Relaxed structures from a DFT study of the reaction PH3(g) → PH2* + H* (dissociative adsorption) at neighbouring atoms of two dimers in one row (bare Si and bare Si) on otherwise H-covered Si(001)-2×1

They can include metastable forms and reference structures, such as a clean host or a free molecule. Learned potentials proposed many of the starting structures, and made any amorphous part.

A slab (H49PSi112), relaxed in r2SCAN+rVV10 with the first 64 atoms held:
162
Lattice="15.3748 0 0 0 15.3748 0 0 0 25" pbc="T T F"
H 1.922 0.789 6
H 5.766 0.789 6
H 9.609 0.789 6
H 13.453 0.789 6
H 1.922 3.055 6
H 5.766 3.055 6
H 9.609 3.055 6
H 13.453 3.055 6
H 1.922 4.633 6
H 5.766 4.633 6
H 9.609 4.633 6
H 13.453 4.633 6
H 1.922 6.899 6
H 5.766 6.899 6
H 9.609 6.899 6
H 13.453 6.899 6
H 1.922 8.476 6
H 5.766 8.476 6
H 9.609 8.476 6
H 13.453 8.476 6
H 1.922 10.742 6
H 5.766 10.742 6
H 9.609 10.742 6
H 13.453 10.742 6
H 1.922 12.32 6
H 5.766 12.32 6
H 9.609 12.32 6
H 13.453 12.32 6
H 1.922 14.586 6
H 5.766 14.586 6
H 9.609 14.586 6
H 13.453 14.586 6
Si 1.922 1.922 6.968
Si 5.766 1.922 6.968
Si 9.609 1.922 6.968
Si 13.453 1.922 6.968
Si 1.922 5.766 6.968
Si 5.766 5.766 6.968
Si 9.609 5.766 6.968
Si 13.453 5.766 6.968
Si 1.922 9.609 6.968
Si 5.766 9.609 6.968
Si 9.609 9.609 6.968
Si 13.453 9.609 6.968
Si 1.922 13.453 6.968
Si 5.766 13.453 6.968
Si 9.609 13.453 6.968
Si 13.453 13.453 6.968
Si 0 1.922 8.327
Si 3.844 1.922 8.327
Si 7.687 1.922 8.327
Si 11.531 1.922 8.327
Si 0 5.766 8.327
Si 3.844 5.766 8.327
Si 7.687 5.766 8.327
Si 11.531 5.766 8.327
Si 0 9.609 8.327
Si 3.844 9.609 8.327
Si 7.687 9.609 8.327
Si 11.531 9.609 8.327
Si 0 13.453 8.327
Si 3.844 13.453 8.327
Si 7.687 13.453 8.327
Si 11.531 13.453 8.327
Si 7.657 0 9.688
Si 11.56 0 9.688
Si 15.339 -0.001 9.687
Si 3.871 3.843 9.681
Si 7.652 3.844 9.681
Si 11.564 3.844 9.683
Si 15.34 3.843 9.684
Si 3.878 7.688 9.684
Si 7.657 7.687 9.682
Si 11.568 7.685 9.681
Si 15.341 7.688 9.684
Si 3.876 11.533 9.682
Si 7.654 11.532 9.684
Si 11.565 11.533 9.682
Si 15.341 11.532 9.685
Si 3.882 15.373 9.69
Si 1.919 3.841 10.959
Si 9.607 3.832 10.955
Si 1.922 7.69 10.957
Si 9.613 7.694 10.952
Si 1.922 11.534 10.957
Si 9.612 11.547 10.952
Si 1.922 15.371 10.958
Si 9.608 15.363 10.968
Si 5.76 3.832 11.118
Si 13.451 3.839 11.127
Si 5.77 7.7 11.124
Si 13.452 7.694 11.127
Si 5.761 11.543 11.123
Si 13.452 11.537 11.127
Si 5.773 15.361 11.137
Si 13.448 15.367 11.13
Si 1.919 1.918 12.274
Si 9.606 1.916 12.277
Si 1.916 5.766 12.27
Si 9.617 5.763 12.258
Si 1.923 9.612 12.273
Si 9.616 9.622 12.256
Si 9.586 13.448 12.296
Si 1.923 13.452 12.279
Si 5.765 1.917 12.527
Si 13.447 1.917 12.53
Si 5.742 5.763 12.502
Si 13.456 5.767 12.522
Si 5.78 9.624 12.521
Si 13.447 9.617 12.529
Si 13.432 13.449 12.542
Si 5.798 13.444 12.555
Si 7.773 5.716 13.73
Si 7.815 9.792 13.745
Si 0.106 1.917 13.767
Si 3.733 1.915 13.766
Si 7.792 1.896 13.772
Si 11.416 1.906 13.773
Si 0.108 5.765 13.77
Si 3.728 5.761 13.766
Si 11.423 5.754 13.763
Si 0.108 9.615 13.766
Si 3.744 9.62 13.758
Si 11.412 9.668 13.766
Si 7.815 13.345 13.828
Si 3.745 13.45 13.764
Si 11.397 13.426 13.785
Si 0.103 13.451 13.766
Si 8.447 7.735 14.717
Si 10.842 7.711 14.94
Si 0.714 3.839 14.985
Si 3.122 3.837 14.983
Si 8.408 3.825 14.987
Si 10.815 3.836 14.987
Si 0.717 7.692 14.983
Si 3.127 7.695 14.97
Si 0.72 11.533 14.99
Si 3.129 11.533 14.988
Si 10.692 11.536 15.021
Si 8.384 15.332 14.982
Si 0.718 15.37 14.987
Si 3.126 15.368 14.986
Si 10.795 15.359 14.988
Si 8.266 11.525 15.318
H 11.387 11.513 16.347
H 0.184 0 16.381
H 3.66 0.002 16.381
H 7.868 0.007 16.383
H 11.333 0.004 16.382
H 0.184 3.844 16.382
H 3.657 3.845 16.379
H 7.864 3.867 16.381
H 11.338 3.856 16.387
H 0.197 7.689 16.383
H 3.663 7.687 16.37
H 11.223 7.697 16.387
H 0.184 11.526 16.383
H 3.671 11.518 16.381
P 7.594 7.933 16.824
H 6.188 7.894 16.879
H 7.887 9.19 17.393
H 7.961 7.014 17.826

A slab (H49PSi112), relaxed in r2SCAN+rVV10 with the first 64 atoms held:
162
Lattice="15.3748 0 0 0 15.3748 0 0 0 25" pbc="T T F"
H 1.922 0.789 6
H 5.766 0.789 6
H 9.609 0.789 6
H 13.453 0.789 6
H 1.922 3.055 6
H 5.766 3.055 6
H 9.609 3.055 6
H 13.453 3.055 6
H 1.922 4.633 6
H 5.766 4.633 6
H 9.609 4.633 6
H 13.453 4.633 6
H 1.922 6.899 6
H 5.766 6.899 6
H 9.609 6.899 6
H 13.453 6.899 6
H 1.922 8.476 6
H 5.766 8.476 6
H 9.609 8.476 6
H 13.453 8.476 6
H 1.922 10.742 6
H 5.766 10.742 6
H 9.609 10.742 6
H 13.453 10.742 6
H 1.922 12.32 6
H 5.766 12.32 6
H 9.609 12.32 6
H 13.453 12.32 6
H 1.922 14.586 6
H 5.766 14.586 6
H 9.609 14.586 6
H 13.453 14.586 6
Si 1.922 1.922 6.968
Si 5.766 1.922 6.968
Si 9.609 1.922 6.968
Si 13.453 1.922 6.968
Si 1.922 5.766 6.968
Si 5.766 5.766 6.968
Si 9.609 5.766 6.968
Si 13.453 5.766 6.968
Si 1.922 9.609 6.968
Si 5.766 9.609 6.968
Si 9.609 9.609 6.968
Si 13.453 9.609 6.968
Si 1.922 13.453 6.968
Si 5.766 13.453 6.968
Si 9.609 13.453 6.968
Si 13.453 13.453 6.968
Si 0 1.922 8.327
Si 3.844 1.922 8.327
Si 7.687 1.922 8.327
Si 11.531 1.922 8.327
Si 0 5.766 8.327
Si 3.844 5.766 8.327
Si 7.687 5.766 8.327
Si 11.531 5.766 8.327
Si 0 9.609 8.327
Si 3.844 9.609 8.327
Si 7.687 9.609 8.327
Si 11.531 9.609 8.327
Si 0 13.453 8.327
Si 3.844 13.453 8.327
Si 7.687 13.453 8.327
Si 11.531 13.453 8.327
Si 7.657 0 9.688
Si 11.56 0 9.688
Si 15.339 -0.001 9.687
Si 3.871 3.843 9.68
Si 7.652 3.844 9.681
Si 11.564 3.844 9.683
Si 15.34 3.843 9.684
Si 3.877 7.688 9.684
Si 7.657 7.687 9.681
Si 11.568 7.685 9.681
Si 15.341 7.688 9.684
Si 3.876 11.533 9.682
Si 7.654 11.532 9.684
Si 11.566 11.533 9.682
Si 15.34 11.531 9.686
Si 3.882 15.373 9.69
Si 1.919 3.841 10.959
Si 9.607 3.833 10.955
Si 1.922 7.691 10.958
Si 9.614 7.694 10.951
Si 1.922 11.534 10.957
Si 9.613 11.548 10.951
Si 1.922 15.371 10.957
Si 9.607 15.363 10.968
Si 5.76 3.832 11.117
Si 13.451 3.839 11.128
Si 5.77 7.699 11.123
Si 13.452 7.694 11.128
Si 5.762 11.544 11.123
Si 13.452 11.536 11.128
Si 5.773 15.361 11.137
Si 13.448 15.367 11.131
Si 1.919 1.918 12.274
Si 9.606 1.916 12.277
Si 1.916 5.766 12.27
Si 9.617 5.764 12.258
Si 1.924 9.612 12.275
Si 9.616 9.622 12.253
Si 9.585 13.448 12.298
Si 1.922 13.452 12.278
Si 5.765 1.917 12.527
Si 13.448 1.917 12.53
Si 5.742 5.763 12.501
Si 13.457 5.767 12.522
Si 5.78 9.623 12.521
Si 13.446 9.616 12.532
Si 13.431 13.449 12.543
Si 5.798 13.445 12.555
Si 7.773 5.718 13.73
Si 7.816 9.793 13.741
Si 0.106 1.917 13.768
Si 3.734 1.916 13.766
Si 7.792 1.896 13.771
Si 11.416 1.905 13.773
Si 0.109 5.765 13.771
Si 3.729 5.761 13.764
Si 11.423 5.753 13.763
Si 0.108 9.615 13.767
Si 3.746 9.621 13.761
Si 11.409 9.668 13.768
Si 7.814 13.343 13.831
Si 11.396 13.425 13.786
Si 0.101 13.451 13.765
Si 3.744 13.451 13.762
Si 8.445 7.743 14.713
Si 10.839 7.708 14.941
Si 0.715 3.84 14.986
Si 3.124 3.838 14.983
Si 8.409 3.825 14.986
Si 10.816 3.834 14.986
Si 0.719 7.692 14.984
Si 3.129 7.694 14.971
Si 0.718 11.534 14.989
Si 3.127 11.536 14.987
Si 10.687 11.536 15.023
Si 8.384 15.332 14.982
Si 0.718 15.37 14.986
Si 3.126 15.368 14.986
Si 10.795 15.359 14.989
Si 8.26 11.521 15.322
H 11.384 11.513 16.348
H 0.184 0 16.381
H 3.66 0.001 16.38
H 7.867 0.009 16.384
H 11.332 0.005 16.382
H 0.185 3.844 16.382
H 3.661 3.85 16.378
H 7.865 3.867 16.38
H 11.34 3.853 16.386
H 0.198 7.688 16.384
H 3.671 7.684 16.369
H 11.217 7.692 16.389
H 0.183 11.528 16.383
H 3.663 11.527 16.381
P 7.605 7.9 16.837
H 6.208 8.064 16.9
H 8.072 9.005 17.569
H 7.815 6.82 17.714
